Crystal record: AgInGa4Te4Se4 (P-42m)

AgInGa4Te4Se4 was built from AgIn5S4Se4 (P-42m; itself a constructed crystal) by replacing 80% of the In by Ga in an ordered pattern, then replacing S by Te.

The geometry is from HSE06 (our DFT code, 420 eV cutoff) under symmetry constraints. Single-point runs followed with G0W0@r2SCAN (VASP). Values from r2SCAN (our DFT code) follow a separate relaxation.

Computing times, on virtual CPUs of a shared AMD EPYC server
Method | k-points | One run
HSE06 (our DFT code) | 4×4×2 | 2.5 min on 4 CPUs
r2SCAN (our DFT code) | 5×5×2 | 1.7 min on 1 CPU
r2SCAN+D4 (our DFT code) | 5×5×2 | 63 s on 1 CPU
mTASK (VASP) | 5×5×2 | not given
B3LYP (VASP) | 3×3×1 | not given
G0W0@r2SCAN (VASP) | 3×3×1 | not given
evGW0@r2SCAN (VASP) | 2×2×1 | not given
One run is the wall time to compute the 14-atom cell from scratch, at fixed geometry with those k-points, plus any analysis of its bands, orbitals and charges, which differs between methods. Semilocal runs correct the energies, forces and stresses of HSE06 (our DFT code) for a coarse k-mesh, and a single run's time leaves them out.

The G0W0@r2SCAN gap is rough, as its basis and k-mesh aren't fully converged. Spin-orbit coupling is left out of the properties listed below, though the crystal holds Te. The HSE06 k-mesh is coarse, which can put its gap about 0.05 eV off.

The crystal is tetragonal (P-42m). Its primitive cell in extended XYZ format, in Å:
14
Lattice="4.0658 0 4.0658 4.0658 0 -4.0658 0 12.336 0" pbc="T T T"
Te 1.777 7.754 0
Te 4.066 4.581 -2.288
Te 6.354 7.754 0
Te 4.066 4.581 2.288
Se 2.188 1.54 0
Se 4.066 10.796 -1.878
Se 5.944 1.54 0
Se 4.066 10.796 1.878
Ag 0 0 0
In 4.066 6.168 0
Ga 2.033 2.877 -2.033
Ga 2.033 9.459 2.033
Ga 2.033 9.459 -2.033
Ga 2.033 2.877 2.033

At 0 K, HSE06 finds no imaginary vibration at the zone centre.

Band gap (eV): HSE06 gives 1.29, G0W0@r2SCAN gives 1.44, r2SCAN gives 0.78
Formation energy (eV/atom): HSE06 gives −0.495, r2SCAN gives −0.478
Volume per atom (Å³): HSE06 gives 29.13, r2SCAN gives 28.90
Harmonic-mean electron mass (m_e): r2SCAN gives 0.131

In HSE06 the gap is direct. The self-consistent evGW0@r2SCAN in the program VASP gives a band gap of 1.43 eV. OptB88-vdW in the program VASP disagrees on the band gap, giving 0.21 eV. Local-orbital LDA in the program SIESTA disagrees on the band gap, giving 0.23 eV.